Relaxed crystal structures

KNbO3 (R3), relaxed in r2SCAN:
{"group": "R3", "cell": {"a": 7.503, "c": 18.391}, "sites": [["K", "3a", 0, 0, 0.502], ["K", "9b", 0.5035, 0.0022, 0.0044], ["Nb", "3a", 0, 0, 0.0116], ["Nb", "9b", 0.337, 0.1531, 0.1747], ["O", "9b", 0.2517, 0.125, 0.0659], ["O", "9b", 0.7485, 0.873, 0.9417], ["O", "9b", 0.7483, 0.8746, 0.1916], ["O", "9b", 0.2519, 0.1266, 0.8161]]}

K2Nb4O11 (R3c), relaxed in r2SCAN:
{"group": "R3c", "cell": {"a": 6.296, "c": 36.978}, "sites": [["K", "6a", 0, 0, 0.3265], ["K", "6a", 0, 0, 0.175], ["Nb", "18b", 0.3655, 0.0013, 0.2513], ["Nb", "6a", 0, 0, 0.0022], ["O", "18b", 0.4351, 0.0621, 0.3021], ["O", "18b", 0.3729, 0.9387, 0.1987], ["O", "18b", 0.756, -0.0004, 0.2506], ["O", "6a", 0, 0, 0.0941], ["O", "6a", 0, 0, 0.4067]]}

KNO3 (R3m), relaxed in r2SCAN:
{"group": "R3m", "cell": {"a": 5.451, "c": 8.797}, "sites": [["K", "3a", 0, 0, 0], ["N", "3a", 0, 0, 0.4357], ["O", "9b", 0.1328, 0.8672, 0.4343]]}
